Relaxed surfaces of Tm2Sn2O7 (Fd-3m)

Miller indices refer to the conventional cell with roughly a = 10.3 Å. A slab's termination, or an adsorbate's site, needn't be the most stable one. Unless it was free, the lattice is the bulk crystal's, which may come from another functional.

A (110) slab (28 O, 8 Sn and 8 Tm atoms), relaxed in r2SCAN:
44
Lattice="7.2802 0 0 0 10.2957 0 0 0 22.5802" pbc="T T F"
Sn 5.46 7.538 7.504
O 3.859 8.799 7.866
O 7.061 8.799 7.866
O 1.087 1.22 8.028
O 2.553 1.22 8.028
Tm 1.82 8.066 7.954
Sn 0.011 0.045 9.29
Sn 3.63 0.045 9.29
O 5.46 0.857 9.332
O 1.82 6.521 9.328
O 5.46 6.751 9.424
O 1.82 3.827 9.614
O 1.82 9.322 9.579
O 5.46 4.011 9.716
Tm 0.029 5.073 9.869
Tm 3.611 5.073 9.869
O 3.902 9.002 10.864
O 7.018 9.002 10.864
O 0.212 1.317 10.964
O 3.428 1.317 10.964
Tm 5.46 2.553 11.202
Sn 1.82 2.605 11.269
Sn 5.46 7.753 11.312
Tm 1.82 7.701 11.378
O 3.852 6.465 11.616
O 7.068 6.465 11.616
O 0.262 3.854 11.716
O 3.378 3.854 11.716
Tm 3.669 10.221 12.711
Tm 7.251 10.221 12.711
O 1.82 9.159 12.865
O 5.46 4.174 13.001
O 5.46 8.974 12.967
O 1.82 1.603 13.156
O 1.82 6.005 13.248
O 5.46 1.373 13.252
Sn 3.651 5.193 13.29
Sn 7.27 5.193 13.29
Tm 5.46 2.918 14.627
O 4.727 6.368 14.553
O 6.193 6.368 14.553
O 0.219 3.651 14.714
O 3.421 3.651 14.714
Sn 1.82 2.39 15.076

A (110) slab with OH added as an adsorbate (1 H, 29 O, 8 Sn and 8 Tm atoms, net moment 1 μB), relaxed in r2SCAN with the first 24 atoms held:
46
Lattice="7.2802 0 0 0 10.2957 0 0 0 22.5802" pbc="T T F"
Sn 5.46 7.538 6.254
O 3.859 8.799 6.616
O 7.061 8.799 6.616
Tm 1.82 8.066 6.704
O 1.087 1.22 6.778
O 2.553 1.22 6.778
Sn 0.011 0.045 8.04
Sn 3.63 0.045 8.04
O 5.46 0.857 8.082
O 1.82 6.521 8.078
O 5.46 6.751 8.174
O 1.82 9.322 8.329
O 1.82 3.827 8.364
O 5.46 4.011 8.466
Tm 0.029 5.073 8.619
Tm 3.611 5.073 8.619
O 3.902 9.002 9.614
O 7.018 9.002 9.614
O 0.212 1.317 9.714
O 3.428 1.317 9.714
Sn 1.82 2.605 10.019
Tm 5.46 2.553 9.952
Tm 1.82 7.701 10.128
Sn 5.46 7.753 10.062
O 7.041 6.439 10.431
O 3.835 6.453 10.43
O 0.23 3.839 10.454
O 3.37 3.849 10.455
Tm 7.274 10.235 11.446
O 1.848 9.152 11.625
Tm 3.713 10.26 11.619
O 5.585 1.406 11.796
O 5.486 8.919 11.753
O 1.769 1.652 11.916
O 5.396 4.226 11.852
Sn 3.581 5.128 12.035
Sn 7.237 5.089 12.047
O 1.768 5.967 12.078
Tm 5.316 2.675 13.404
O 4.747 6.45 13.409
O 6.062 6.464 13.387
O 0.078 3.659 13.513
O 3.361 3.69 13.489
O 4.089 0.834 13.818
Sn 1.748 2.382 13.863
H 3.761 0.388 14.601

A (110) slab (28 O, 8 Sn and 8 Tm atoms), relaxed in r2SCAN with the first 24 atoms held:
44
Lattice="7.2802 0 0 0 10.2957 0 0 0 22.5802" pbc="T T F"
Sn 5.46 7.538 6.254
O 3.859 8.799 6.616
O 7.061 8.799 6.616
Tm 1.82 8.066 6.704
O 1.087 1.22 6.778
O 2.553 1.22 6.778
Sn 0.011 0.045 8.04
Sn 3.63 0.045 8.04
O 5.46 0.857 8.082
O 1.82 6.521 8.078
O 5.46 6.751 8.174
O 1.82 9.322 8.329
O 1.82 3.827 8.364
O 5.46 4.011 8.466
Tm 0.029 5.073 8.619
Tm 3.611 5.073 8.619
O 3.902 9.002 9.614
O 7.018 9.002 9.614
O 0.212 1.317 9.714
O 3.428 1.317 9.714
Sn 1.82 2.605 10.019
Tm 5.46 2.553 9.952
Tm 1.82 7.701 10.128
Sn 5.46 7.753 10.062
O 3.349 3.863 10.45
O 3.883 6.461 10.433
O 7.091 6.478 10.354
O 0.285 3.863 10.455
Tm 3.668 10.24 11.465
Tm 7.246 10.239 11.467
O 5.454 4.148 11.631
O 1.818 9.159 11.617
O 5.447 8.976 11.722
O 1.774 1.588 11.896
O 5.446 1.399 12.022
Sn 3.624 5.144 12.045
Sn 7.275 5.187 12.011
O 1.827 6.022 11.995
O 6.046 6.387 13.115
Tm 5.405 3.034 13.371
O 3.312 3.579 13.409
O 0.186 3.706 13.465
O 4.925 5.596 13.622
Sn 1.72 2.363 13.819

A (110) slab (28 O, 8 Sn and 8 Tm atoms), relaxed in HSE06+D4 with the first 24 atoms held:
44
Lattice="7.2802 0 0 0 10.2957 0 0 0 22.5802" pbc="T T F"
Sn 5.46 7.538 6.254
O 3.859 8.799 6.616
O 7.061 8.799 6.616
Tm 1.82 8.066 6.704
O 1.087 1.22 6.778
O 2.553 1.22 6.778
Sn 0.011 0.045 8.04
Sn 3.63 0.045 8.04
O 5.46 0.857 8.082
O 1.82 6.521 8.078
O 5.46 6.751 8.174
O 1.82 9.322 8.329
O 1.82 3.827 8.364
O 5.46 4.011 8.466
Tm 0.029 5.073 8.619
Tm 3.611 5.073 8.619
O 3.902 9.002 9.614
O 7.018 9.002 9.614
O 0.212 1.317 9.714
O 3.428 1.317 9.714
Sn 1.82 2.605 10.019
Tm 5.46 2.553 9.952
Tm 1.82 7.701 10.128
Sn 5.46 7.753 10.062
O 7.087 6.481 10.346
O 0.292 3.864 10.45
O 3.342 3.863 10.443
O 3.887 6.464 10.427
Tm 3.671 10.236 11.451
Tm 7.245 10.236 11.453
O 5.454 4.155 11.606
O 1.818 9.165 11.603
O 5.448 8.975 11.708
O 1.771 1.596 11.884
O 5.446 1.402 12.009
Sn 3.625 5.146 12.018
Sn 7.274 5.189 11.986
O 1.826 6.005 11.976
O 6.042 6.378 13.078
Tm 5.404 3.045 13.341
O 3.316 3.589 13.376
O 0.182 3.714 13.432
O 4.925 5.615 13.574
Sn 1.721 2.388 13.789

A (110) slab with OH added as an adsorbate (1 H, 29 O, 8 Sn and 8 Tm atoms, net moment 1 μB), relaxed in HSE06+D4 with the first 24 atoms held:
46
Lattice="7.2802 0 0 0 10.2957 0 0 0 22.5802" pbc="T T F"
Sn 5.46 7.538 6.254
O 3.859 8.799 6.616
O 7.061 8.799 6.616
Tm 1.82 8.066 6.704
O 1.087 1.22 6.778
O 2.553 1.22 6.778
Sn 0.011 0.045 8.04
Sn 3.63 0.045 8.04
O 5.46 0.857 8.082
O 1.82 6.521 8.078
O 5.46 6.751 8.174
O 1.82 9.322 8.329
O 1.82 3.827 8.364
O 5.46 4.011 8.466
Tm 0.029 5.073 8.619
Tm 3.611 5.073 8.619
O 3.902 9.002 9.614
O 7.018 9.002 9.614
O 0.212 1.317 9.714
O 3.428 1.317 9.714
Sn 1.82 2.605 10.019
Tm 5.46 2.553 9.952
Tm 1.82 7.701 10.128
Sn 5.46 7.753 10.062
O 0.235 3.839 10.446
O 3.364 3.849 10.448
O 7.034 6.439 10.428
O 3.839 6.455 10.426
Tm 7.273 10.234 11.431
O 1.846 9.157 11.611
Tm 3.714 10.256 11.603
O 5.486 8.92 11.737
O 5.586 1.407 11.784
O 5.395 4.237 11.831
O 1.764 1.665 11.904
Sn 3.579 5.127 12.01
Sn 7.237 5.085 12.022
O 1.766 5.947 12.058
Tm 5.312 2.684 13.378
O 4.757 6.449 13.378
O 6.052 6.452 13.366
O 0.074 3.666 13.481
O 3.363 3.705 13.459
O 4.093 0.847 13.799
Sn 1.75 2.405 13.836
H 3.766 0.413 14.587
